Relaxed structures: amorphous SiO2/HfO2 with an oxide layer of 75% Gd and 25% Nb

Each slab has the added oxide between SiO2 below and HfO2 above. Learned potentials melted, quenched and relaxed it. DFT then relaxed only its middle, for up to 12 steps.

A slab (Gd6Hf24Nb2O110Si24), relaxed in r2SCAN:
166
Lattice="10.5 0 0 0 10.5 0 0 0 29" pbc="T T F"
O 7.79 6.24 5.12
O 10.41 6.859 5.111
O 4.939 6.402 5.172
O 6.233 4.165 5.346
O 9.533 4.225 5.451
O 2.525 7.428 5.495
O 0.733 9.463 5.482
O 2.498 0.951 5.66
O 7.831 2.153 5.742
Si 6.339 5.727 5.676
Si 9.263 5.832 5.703
O 10.414 1.648 5.767
Si 0.988 7.881 5.831
O 5.089 1.95 5.904
Si 1.001 0.464 6.108
Si 6.422 2.822 6.213
Si 9.294 2.764 6.176
Si 3.802 6.824 6.287
Si 3.625 1.691 6.572
O 2.949 3.075 7.059
O 3.467 5.588 7.321
O 6.349 5.993 7.282
O 9.305 6.053 7.327
O 4.55 7.909 7.253
O 0.857 7.606 7.433
O 0.977 0.293 7.714
O 1.061 4.887 7.67
O 3.947 0.714 7.806
O 9.174 3.035 7.8
O 6.599 3.22 7.8
O 7.126 8.416 7.757
Si 2.572 4.368 7.933
Si 5.906 7.375 7.988
Si 0.24 6.236 8.063
O 9.079 9.995 8.446
O 6.504 0.295 8.55
Si 7.905 3.385 8.777
Si 7.565 9.588 8.776
Si 0.078 10.265 8.962
Si 4.96 0.467 9.064
O 3.011 4.259 9.455
O 0.163 6.168 9.648
O 5.47 7.225 9.552
O 7.958 4.754 9.678
O 0.637 8.944 9.698
O 7.88 2.197 9.878
O 4.565 9.644 9.907
O 4.901 1.679 10.144
O 0 0.784 10.192
O 2.852 7.744 10.188
Si 4.421 8.115 10.428
O 7.589 9.265 10.377
O 1.806 2.433 10.798
Si 2.647 3.794 10.943
Si 1.54 8.403 10.898
Si 0.379 5.82 11.208
Si 7.942 5.073 11.312
Si 0.513 1.707 11.397
Si 8.304 2.376 11.422
O 9.857 2.819 11.569
O 1.631 4.866 11.596
Si 4.593 1.961 11.715
O 4.035 3.528 11.751
O 9.467 5.409 11.81
O 0.869 7.226 11.816
Si 7.929 9.849 11.841
O 7.039 6.239 11.865
O 7.503 3.648 12.022
O 4.597 7.908 12.036
O 8.218 0.916 12.07
O 1.842 9.381 12.149
O 3.346 1.126 12.285
O 9.277 9.146 12.437
O 5.79 1.534 12.727
O 6.694 9.518 12.818
O 0.645 1 12.868
Gd 6.258 7.36 13.467
Gd 2.955 8.136 13.619
Nb 0.068 9.702 13.777
Hf 2.717 1.286 14.102
Nb 5.749 0.252 14.296
O 3.957 9.999 14.271
O 2.074 3.105 14.472
O 0.799 8.028 14.468
O 4.368 6.703 14.555
O 1.424 0.085 15.045
O 4.527 1.821 15.07
O 6.15 9.02 15.109
O 9.399 9.906 15.213
O 6.808 1.054 15.755
O 5.972 4.721 15.81
O 8.077 7.036 16.066
Hf 4.179 5.68 16.188
O 1.986 5.761 16.205
Hf 1.638 3.673 16.251
Hf 5.807 2.717 16.404
Gd 0.16 7.265 16.447
O 10.261 3.065 16.537
Gd 0.204 0.624 16.824
O 3.829 3.794 16.878
Gd 7.279 9.038 16.905
O 2.104 1.848 17.243
O 7.642 3.573 17.288
Hf 7.286 5.665 17.276
O 5.369 6.477 17.535
O 1.144 8.978 17.544
O 9.437 5.718 17.819
O 8.983 9.994 17.902
O 5.216 1.962 18.203
O 5.425 9.428 18.185
Hf 9.426 3.678 18.288
O 1.494 4.048 18.347
Hf 3.236 2.764 18.671
O 7.491 7.367 18.833
O 9.745 1.853 18.964
O 2.911 6.988 19.027
Gd 5.078 7.604 19.403
Hf 1.717 8.644 19.388
Hf 5.095 0.369 19.499
O 7.734 4.83 19.522
O 0.391 7.094 19.541
Hf 8.955 0.254 19.661
Hf 1.755 5.447 19.666
Hf 8.944 6.385 19.83
O 3.421 1.334 19.919
O 3.446 4.381 20.036
O 3.625 9.332 20.049
O 10.355 4.662 20.118
O 0.102 9.739 20.118
O 7.027 10.325 20.122
O 1.809 2.906 21.689
O 5.307 2.905 21.689
O 8.808 2.906 21.69
O 1.806 8.156 21.69
O 5.308 8.156 21.692
O 8.808 8.156 21.692
O 1.809 0.181 21.885
O 5.311 0.18 21.884
O 8.808 0.18 21.889
O 1.811 5.431 21.882
O 5.308 5.431 21.885
O 8.809 5.429 21.888
Hf 0.06 4.317 22.173
Hf 3.559 4.316 22.174
Hf 7.057 4.317 22.174
Hf 0.059 9.566 22.176
Hf 3.558 9.568 22.174
Hf 7.058 9.567 22.178
Hf 1.81 1.653 23.272
Hf 5.309 1.651 23.272
Hf 8.809 1.652 23.274
Hf 1.81 6.901 23.272
Hf 5.308 6.901 23.274
Hf 8.81 6.901 23.274
O 0.059 2.943 23.643
O 3.558 2.945 23.645
O 7.055 2.944 23.644
O 0.059 8.191 23.647
O 3.555 8.195 23.644
O 7.058 8.194 23.65
O 0.059 0.504 23.699
O 3.56 0.505 23.698
O 7.058 0.504 23.703
O 0.062 5.752 23.698
O 3.559 5.754 23.701
O 7.057 5.755 23.698

A slab (Gd6Hf24Nb2O110Si24), relaxed in r2SCAN:
166
Lattice="10.5 0 0 0 10.5 0 0 0 29" pbc="T T F"
O 7.074 5.351 5.209
O 8.519 3.264 5.28
O 4.987 6.878 5.369
O 9.658 9.838 5.4
O 0.181 1.954 5.548
O 5.812 2.971 5.647
O 0.359 4.674 5.56
O 2.232 6.563 5.638
O 10.15 7.222 5.571
O 7.643 7.976 5.649
O 3.707 4.437 5.683
Si 7.146 3.866 5.877
Si 6.57 6.749 5.859
Si 9.993 3.36 5.971
Si 3.713 6.039 6.031
Si 0.732 6.16 6.14
Si 9.18 8.419 6.076
Si 0.029 0.477 6.2
O 3.584 1.677 6.292
Si 4.358 3.107 6.381
O 1.559 10.446 6.408
Si 2.772 0.63 7.25
O 6.54 6.491 7.447
O 7.267 3.893 7.502
O 9.779 0.637 7.644
O 9.819 3.483 7.583
O 3.912 6.239 7.635
O 9.44 8.628 7.695
O 0.684 6.24 7.77
O 3.672 9.899 7.852
O 4.418 3.445 7.951
O 2.139 1.494 8.478
Si 8.556 4.02 8.457
Si 5.299 6.483 8.459
Si 9.726 9.904 8.721
O 8.817 5.601 8.78
O 5.168 7.975 9.111
Si 10.365 6.188 9.197
Si 4.121 9.209 9.23
Si 4.648 3.808 9.504
O 5.471 5.248 9.528
O 0.546 10.138 9.576
O 8.417 10.111 9.619
O 8.474 3.076 9.765
Si 1.387 1.032 9.87
O 2.741 8.662 9.895
O 5.496 2.536 10.078
O 0.941 5.387 10.147
O 4.707 10.459 10.061
O 9.962 7.464 10.17
O 0.508 2.321 10.294
O 3.258 4.055 10.322
Si 5.388 1.128 10.921
Si 9.536 2.63 10.918
Si 2.231 5.061 11.112
O 2.198 0.416 11.158
Si 8.261 10.441 11.194
Si 2.307 9.268 11.348
O 6.762 0.43 11.415
O 9.149 1.228 11.639
O 3.062 6.36 11.636
Si 9.974 7.954 11.763
O 9.452 3.822 11.988
O 0.953 8.627 11.987
O 8.829 9.131 11.964
O 4.629 1.592 12.264
O 5.624 6.93 12.316
O 3.58 8.854 12.268
O 1.607 4.397 12.469
Si 4.087 7.297 12.532
Gd 7.255 5.475 12.769
O 9.594 6.8 12.839
O 5.774 3.941 13.047
Si 5.314 2.467 13.459
Nb 0.069 4.138 13.674
O 6.564 1.617 14.114
O 3.77 7.203 14.143
O 8.823 4.527 14.35
O 0.426 2.524 14.499
O 4.236 2.296 14.718
O 7.216 6.541 14.706
O 0.645 5.297 15.162
Gd 9.285 6.699 15.293
Gd 8.955 1.534 15.578
Gd 2.204 6.718 15.579
Gd 5.413 6.839 15.642
O 0.413 0.282 15.741
Gd 2.256 1.477 15.655
O 0.464 8.087 15.671
Hf 5.725 1.341 15.935
O 3.891 5.262 16.034
O 7.294 10.487 16.012
O 4.075 10.433 16.064
O 7.192 2.805 16.352
Hf 0.346 9.365 17.144
O 8.938 8.23 17.311
O 2.529 8.279 17.331
O 4.921 2.688 17.38
O 2.066 3.057 17.406
O 5.607 8.271 17.419
O 9.449 2.961 17.489
O 9.203 5.543 17.507
O 5.91 5.458 17.613
O 2.154 0.286 17.719
O 9.233 0.276 17.666
Hf 7.566 4.182 17.706
O 1.999 5.654 17.727
Hf 3.831 4.374 17.768
Nb 3.901 9.685 17.898
Hf 7.474 9.65 17.877
O 5.687 0.304 17.954
Hf 0.426 4.326 18.02
O 0.447 8.123 18.96
Hf 5.746 6.939 19.116
Hf 9.142 7 19.076
Hf 2.198 7.105 19.139
Hf 9.261 1.625 19.176
Hf 2.096 1.751 19.204
Hf 5.49 1.884 19.22
O 7.304 2.876 19.157
O 7.404 8.125 19.326
O 3.979 8.221 19.353
O 0.466 2.988 19.481
O 3.778 2.963 19.521
O 3.967 5.676 19.454
O 3.846 0.392 19.566
O 7.581 0.359 19.605
O 0.325 5.645 19.604
O 7.515 5.615 19.568
O 0.422 0.482 19.657
O 2.176 1.54 21.244
O 5.681 1.537 21.244
O 9.179 1.54 21.247
O 2.176 6.791 21.245
O 5.681 6.788 21.241
O 9.182 6.788 21.241
O 2.179 4.262 21.44
O 5.679 4.26 21.434
O 9.18 4.26 21.442
O 2.178 9.513 21.443
O 5.68 9.509 21.437
O 9.178 9.511 21.438
Hf 0.427 0.127 21.729
Hf 3.93 0.125 21.726
Hf 7.429 0.127 21.728
Hf 0.43 5.377 21.729
Hf 3.929 5.376 21.725
Hf 7.43 5.375 21.724
Hf 2.179 2.789 22.829
Hf 5.679 2.789 22.827
Hf 9.178 2.789 22.833
Hf 2.178 8.039 22.831
Hf 5.68 8.038 22.827
Hf 9.178 8.038 22.827
O 0.429 1.494 23.204
O 3.928 1.493 23.198
O 7.429 1.494 23.203
O 0.427 6.744 23.204
O 3.931 6.742 23.199
O 7.43 6.744 23.197
O 0.429 3.937 23.257
O 3.93 3.935 23.252
O 7.425 3.937 23.254
O 0.426 9.187 23.255
O 3.93 9.184 23.253
O 7.428 9.186 23.254

A slab (Gd6Hf24Nb2O110Si24), relaxed in r2SCAN:
166
Lattice="10.5 0 0 0 10.5 0 0 0 29" pbc="T T F"
O 1.726 0.815 5.074
O 8.563 4.352 5.127
O 8.873 7.211 5.207
O 9.904 9.843 5.195
O 4.494 1.259 5.272
O 7.326 1.817 5.397
O 9.898 2.016 5.432
O 2.766 3.223 5.455
Si 0.227 0.651 5.736
O 5.592 3.574 5.679
O 6.58 5.995 5.736
Si 2.967 1.622 5.766
Si 8.563 2.838 5.813
Si 8.208 5.837 5.783
Si 5.797 2.002 5.94
O 1.761 5.754 5.959
Si 9.53 8.482 6.022
Si 2.728 4.519 6.408
Si 5.654 4.928 6.544
O 0.451 7.987 6.576
O 4.114 5.325 6.67
Si 1.43 6.865 7.11
O 8.553 8.902 7.236
O 0.432 0.506 7.351
O 2.876 1.287 7.36
O 8.455 3.114 7.426
O 8.64 5.703 7.354
O 5.712 1.647 7.511
O 2.737 7.598 7.741
O 2.188 3.916 7.824
O 6.353 4.644 7.99
Si 7.969 4.474 8.201
Si 1.719 0.686 8.335
O 0.811 6.047 8.362
Si 8.082 9.222 8.733
O 6.681 10.021 8.653
O 2.39 9.89 8.944
Si 5.97 0.956 8.959
Si 1.79 4.93 9.04
Si 2.434 8.321 9.226
O 9.126 10.33 9.476
O 1.458 1.586 9.641
O 3.134 5.565 9.614
O 7.217 1.731 9.719
O 8.053 4.69 9.781
O 8.164 8.015 9.836
O 4.76 0.769 9.961
O 5.651 6.188 9.999
O 9.624 2.445 10.114
O 1.053 8.106 10.062
O 1.049 4.168 10.244
O 3.723 8.017 10.192
Si 8.619 1.198 10.275
Si 0.654 2.647 10.537
Si 4.134 6.451 10.533
Si 6.787 5.232 10.668
O 5.97 3.989 11.267
Si 7.523 7.8 11.348
O 6.168 8.57 11.491
Gd 0.152 9.273 11.563
O 7.523 6.224 11.728
O 8.816 0.725 11.823
Gd 4.821 10.152 11.831
O 0.984 2.29 12.075
O 3.888 6.06 12.051
O 6.166 1.532 12.359
O 8.593 8.439 12.492
Si 5.946 3.119 12.614
O 1.991 9.035 12.707
O 7.317 3.398 13.476
Hf 7.925 1.376 13.585
O 4.736 3.455 13.616
Si 0.78 2.355 13.687
Gd 3.259 5.119 13.811
O 6.663 10.038 13.753
O 4.067 0.305 13.852
Si 7.91 9.005 13.978
O 9.683 2.496 14.106
Si 2.544 8.378 14.076
O 4.139 8.009 14.26
O 1.316 1.067 14.43
O 1.328 3.743 14.388
O 1.868 6.866 14.354
O 9.038 10.14 14.376
O 7.484 7.79 14.919
Nb 5.151 0.485 15.28
O 6.774 1.61 15.32
O 4.954 5.631 15.293
O 1.99 9.092 15.445
Gd 6.372 3.848 15.564
Gd 0.19 0.021 15.948
Hf 10.209 3.721 15.911
O 8.42 4.579 15.867
Nb 4.977 7.425 16.034
O 4.176 1.858 16.246
O 0.197 5.654 16.276
Hf 1.26 7.314 16.335
O 10.112 8.352 16.327
O 5.171 9.398 16.298
Gd 8.586 6.745 16.587
O 9.412 1.999 16.737
O 3.417 7.136 17.103
O 6.366 6.954 17.329
O 1.244 3.285 17.57
O 1.515 0.461 17.775
Hf 2.969 2.162 17.766
O 6.787 3.466 17.837
O 6.986 0.251 18.003
Hf 8.012 1.911 18.218
O 1.215 7.282 18.346
O 4.074 3.371 18.714
O 8.677 7.314 18.809
O 3.89 0.561 18.962
O 9.869 4.986 19.207
Hf 3.207 7.024 19.256
O 4.789 8.447 19.286
O 4.792 5.81 19.377
Hf 6.499 7.153 19.414
O 9.536 2.143 19.478
Hf 0.468 3.421 19.514
Hf 5.77 3.891 19.547
Hf 5.793 10.367 19.506
Hf 2.062 0.071 19.562
Hf 10.365 6.754 19.675
O 6.705 1.915 19.983
O 1.954 2.019 20.022
O 7.152 5.342 20.084
O 1.923 5.55 20.072
O 2.152 8.695 20.109
O 7.123 8.961 20.122
O 0.644 0.129 21.663
O 5.893 0.13 21.669
O 0.647 3.629 21.662
O 5.896 3.63 21.668
O 0.645 7.131 21.663
O 5.894 7.132 21.668
O 3.172 0.131 21.862
O 8.421 0.131 21.865
O 3.175 3.63 21.861
O 8.424 3.631 21.865
O 3.173 7.13 21.862
O 8.422 7.133 21.866
Hf 2.061 1.881 22.146
Hf 2.062 5.379 22.146
Hf 2.06 8.88 22.146
Hf 7.31 1.881 22.154
Hf 7.312 5.381 22.152
Hf 7.308 8.882 22.155
Hf 9.897 0.13 23.249
Hf 9.899 3.63 23.25
Hf 9.898 7.131 23.249
Hf 4.644 0.13 23.253
Hf 4.647 3.629 23.252
Hf 4.645 7.129 23.252
O 0.692 1.881 23.617
O 5.941 1.88 23.625
O 0.693 5.378 23.617
O 5.942 5.38 23.622
O 0.692 8.881 23.62
O 5.94 8.88 23.627
O 3.5 1.881 23.675
O 8.752 1.881 23.678
O 3.501 5.38 23.676
O 8.754 5.383 23.677
O 3.5 8.88 23.674
O 8.753 8.882 23.678

A slab (Gd6Hf24Nb2O110Si24), relaxed in r2SCAN:
166
Lattice="10.5 0 0 0 10.5 0 0 0 29" pbc="T T F"
O 9.453 1.031 5.073
O 2.692 1.472 5.086
O 0.976 9.902 5.065
O 3.265 4.152 5.308
O 4.354 6.725 5.331
O 9.105 8.671 5.272
O 3.424 9.337 5.258
O 8.498 3.562 5.455
Si 9.963 10.041 5.585
O 0.69 3.065 5.704
O 5.934 4.643 5.743
Si 2.359 10.477 5.68
Si 2.338 2.895 5.836
O 8.193 6.123 5.799
Si 9.647 2.476 5.868
Si 4.397 5.188 5.946
Si 4.208 8.184 6.078
Si 7.524 4.675 6.183
Si 8.807 7.499 6.405
O 5.645 8.907 6.357
O 9.979 10.101 7.207
O 2.252 0.192 7.312
O 10.143 7.243 7.268
O 9.347 2.107 7.431
O 2.799 2.696 7.392
O 3.351 7.867 7.431
O 3.961 5.355 7.515
O 7.769 8.031 7.512
Si 6.704 9.219 7.542
O 7.481 0.161 7.559
O 7.533 4.379 7.77
Si 9.003 0.622 7.988
Si 2.952 1.328 8.257
Si 3.072 6.487 8.267
O 1.5 6.109 8.4
O 4.458 0.77 8.521
Si 0.371 7.292 8.699
O 0.933 8.803 9
O 5.935 9.257 9.005
Si 7.34 4.314 9.402
Si 5.469 0.185 9.632
O 9.219 0.66 9.561
O 2.093 0.842 9.604
O 3.776 6.782 9.719
O 5.803 4.044 9.899
O 6.728 1.09 10.035
O 7.785 5.73 9.997
O 10.053 6.887 10.001
O 8.273 3.131 10.063
Si 1.501 9.869 10.085
Si 8.208 1.569 10.482
O 2.632 8.918 10.832
O 4.657 0.115 11.033
Si 8.768 6.587 10.956
Si 3.412 7.485 11.119
O 3.506 4.188 11.329
Si 5.147 4.042 11.409
O 0.608 10.217 11.393
O 8.074 7.932 11.486
O 2.379 6.509 11.91
O 8.639 1.137 11.966
O 5.405 2.541 12.034
O 9.254 5.683 12.209
O 4.452 8.034 12.225
Si 4.914 1.044 12.364
Si 2.527 4.941 12.403
O 5.757 5.143 12.392
O 1.032 4.313 12.466
Gd 6.563 8.558 12.882
Nb 9.828 10.369 12.923
Gd 2.618 9.564 13.144
O 6.052 0.254 13.221
O 3.612 0.996 13.313
Si 10.2 4.896 13.257
O 0.573 8.86 13.664
O 3.186 4.909 13.894
O 8.444 9.524 13.929
O 0.203 1.011 14.018
O 9.422 3.773 14.08
O 0.352 5.975 14.33
Gd 5.353 5.289 14.542
O 5.906 7.644 14.838
Gd 5.804 1.402 15.221
Hf 10.425 7.791 15.241
O 3.226 8.967 15.171
O 5.553 3.445 15.455
Gd 9.697 2.237 15.559
O 7.904 0.997 15.659
O 8.575 7.616 15.657
Gd 2.013 5.064 15.844
Nb 4.557 8.145 16.143
Hf 8.08 9.518 16.144
O 3.984 6.339 16.194
O 5.863 9.935 16.344
O 0.662 3.488 16.611
O 1.032 6.874 16.586
O 10.11 9.612 16.565
O 9.847 1.525 18.111
O 4.609 8.612 18.062
O 7.526 9.15 18.055
O 1.818 1.377 18.315
O 4.761 1.642 18.253
O 6.72 4.228 18.288
O 2.078 4.953 18.258
O 7.045 1.583 18.377
O 1.896 8.559 18.355
Hf 0.764 6.688 18.545
Hf 0.522 10.152 18.527
Hf 5.797 10.301 18.49
Hf 0.563 3.198 18.601
O 9.842 5.224 18.662
Si 5.943 2.874 18.88
O 9.929 8.065 18.894
Hf 3.177 1.461 19.749
O 4.519 3.429 19.697
Hf 8.12 4.8 19.656
Hf 8.509 1.443 19.771
O 4.301 6.691 19.842
Hf 3.298 8.456 19.767
Hf 8.29 8.543 19.815
Hf 3.315 5.046 19.872
O 4.333 10.241 19.923
O 9.485 3.193 19.964
O 9.589 10.251 19.952
O 1.891 3.178 20.233
O 7.496 6.677 20.154
O 6.951 3.013 20.322
O 1.786 6.671 20.289
O 7.006 10.195 20.257
O 1.823 10.251 20.266
O 3 1.44 21.904
O 8.251 1.44 21.906
O 3 4.934 21.902
O 8.249 4.936 21.907
O 2.998 8.439 21.9
O 8.247 8.438 21.905
O 0.472 1.443 22.1
O 5.722 1.435 22.094
O 0.47 4.938 22.098
O 5.721 4.932 22.099
O 0.47 8.439 22.1
O 5.72 8.434 22.096
Hf 1.589 3.191 22.388
Hf 6.839 3.184 22.387
Hf 1.584 6.688 22.384
Hf 6.835 6.684 22.388
Hf 1.586 10.19 22.386
Hf 6.837 10.186 22.387
Hf 4.254 1.434 23.488
Hf 9.502 1.439 23.491
Hf 4.251 4.932 23.488
Hf 9.502 4.937 23.491
Hf 4.248 8.433 23.485
Hf 9.499 8.437 23.49
O 0.151 3.191 23.917
O 2.959 3.188 23.863
O 5.401 3.181 23.913
O 8.208 3.188 23.864
O 0.147 6.687 23.913
O 2.954 6.689 23.855
O 5.396 6.682 23.911
O 8.204 6.691 23.862
O 0.147 10.19 23.912
O 2.956 10.185 23.859
O 5.398 10.184 23.909
O 8.205 10.188 23.862

A slab (Gd6Hf24Nb2O110Si24), relaxed in r2SCAN:
166
Lattice="10.5 0 0 0 10.5 0 0 0 29" pbc="T T F"
O 9.097 1.572 5.013
O 8.231 4.339 5.101
O 7.171 6.848 5.103
O 8.261 9.441 5.158
O 0.413 10.182 5.402
Si 9.341 0.075 5.664
Si 8.939 3.014 5.804
O 5.529 4.785 5.773
Si 7.1 5.345 5.783
Si 7.196 8.347 5.79
O 5.653 8.899 5.808
O 3.192 10.084 5.754
O 5.599 0.946 5.987
O 2.897 3.779 6.226
O 10.487 3.394 6.315
Si 4.717 10.113 6.374
Si 1.708 10.411 6.386
O 1.726 1.472 6.824
O 7.702 2.66 6.828
Si 4.393 4.19 6.831
Si 1.526 3.075 6.889
Si 6.295 1.896 7.125
O 9.164 0.213 7.281
O 7.541 5.536 7.343
O 7.702 8.119 7.32
O 5.116 2.912 7.527
O 1.435 9.415 7.642
O 4.487 10.1 7.983
O 4.138 5.215 8.064
O 6.744 0.899 8.317
Si 7.386 6.855 8.286
O 1.603 3.578 8.423
Si 2.97 9.43 8.524
Si 8.28 0.438 8.602
O 3.087 7.825 8.723
O 5.848 6.997 8.785
Si 5.053 5.663 9.308
O 9.103 1.615 9.368
O 8.307 6.674 9.616
O 7.894 9.724 9.644
Si 1.323 4.295 9.849
O 1.497 5.947 9.847
O 5.965 4.47 9.89
O 2.92 10.24 9.932
Si 2.753 6.965 10.072
O 10.32 3.833 10.265
O 4.055 6.091 10.484
Si 9.298 2.63 10.607
O 5.314 9.552 10.933
O 2.378 3.804 10.957
Si 6.967 9.557 11.003
O 7.901 3.274 11.068
O 2.773 8.105 11.216
Si 3.674 9.523 11.199
Si 8.204 6.774 11.259
Si 6.624 4.198 11.362
O 7.443 8.155 11.637
O 9.8 1.724 11.87
O 7.09 5.7 11.871
O 7.539 0.22 11.998
O 9.584 6.517 12.004
O 5.703 3.716 12.561
Si 2.53 3.821 12.585
Si 8.957 0.582 12.696
O 3.267 10.114 12.652
O 3.302 2.447 12.948
O 9.963 9.803 12.853
O 1.023 3.908 13.218
O 3.319 5.048 13.304
O 4.326 7.896 13.428
Gd 0.258 6.015 13.688
Gd 5.252 6.028 13.837
O 1.595 8.303 13.768
Si 3.165 8.906 13.762
O 8.745 1.227 14.154
Nb 4.756 2.725 14.243
Si 0.296 9.281 14.155
O 5.847 1.305 14.48
Gd 10.476 2.569 14.745
O 9.832 8.114 14.83
O 0.933 0.074 14.923
O 9.698 4.663 14.978
O 7.484 6.561 15.13
O 5.691 4.157 15.194
O 3.388 9.517 15.277
O 3.453 2.298 15.598
O 6.614 9.219 15.629
O 4.652 6.88 15.944
Gd 7.415 0.831 16.006
Gd 7.766 4.495 16.103
Nb 8.124 8.058 16.067
Hf 2.475 0.699 16.265
O 8.818 2.512 16.509
Hf 4.841 8.744 16.59
O 9.018 9.842 16.626
O 0.979 2.118 16.719
O 4.289 0.202 17.336
O 9.233 7.459 17.543
O 6.608 7.758 17.725
O 1.581 10.288 17.833
O 6.458 4.392 17.999
O 9.027 4.595 18.026
Gd 4.919 5.948 17.968
Hf 10.101 2.773 18.083
O 6.783 0.752 18.184
O 1.025 4.391 18.174
Hf 10.229 9.351 18.197
O 1.088 7.675 18.293
O 4.014 8.046 18.288
Hf 10.325 6.05 18.63
O 9.943 0.823 18.825
Hf 4.898 0.736 19.23
O 3.265 2.189 19.292
O 3.282 5.796 19.427
Hf 7.559 4.476 19.614
Hf 2.549 8 19.632
O 8.678 9.3 19.553
Hf 1.75 0.741 19.669
O 8.597 2.728 19.657
Hf 2.261 4.126 19.722
Hf 7.277 7.848 19.667
Hf 7.941 0.819 19.768
O 8.647 6.261 19.82
O 3.37 9.978 19.881
O 0.843 2.582 20.117
O 6.111 6.099 20.089
O 6.117 9.626 20.145
O 6.034 2.205 20.18
O 0.874 9.419 20.162
O 0.884 5.858 20.258
O 2.047 0.756 21.776
O 7.299 0.764 21.783
O 2.049 4.26 21.777
O 7.299 4.254 21.783
O 2.048 7.758 21.781
O 7.298 7.758 21.782
O 4.771 0.76 21.972
O 10.02 0.758 21.972
O 4.771 4.258 21.976
O 10.021 4.26 21.974
O 4.772 7.758 21.977
O 10.02 7.759 21.975
Hf 0.635 2.509 22.258
Hf 5.888 2.509 22.268
Hf 0.636 6.01 22.264
Hf 5.885 6.007 22.266
Hf 0.636 9.509 22.262
Hf 5.886 9.51 22.263
Hf 3.299 0.757 23.362
Hf 8.551 0.758 23.366
Hf 3.299 4.256 23.364
Hf 8.551 4.257 23.367
Hf 3.3 7.757 23.365
Hf 8.55 7.758 23.366
O 2.005 2.509 23.731
O 7.256 2.511 23.746
O 2.005 6.009 23.739
O 7.256 6.01 23.739
O 2.005 9.512 23.737
O 7.256 9.512 23.737
O 4.446 2.506 23.79
O 9.699 2.507 23.787
O 4.447 6.007 23.79
O 9.697 6.008 23.79
O 4.446 9.508 23.787
O 9.697 9.509 23.79
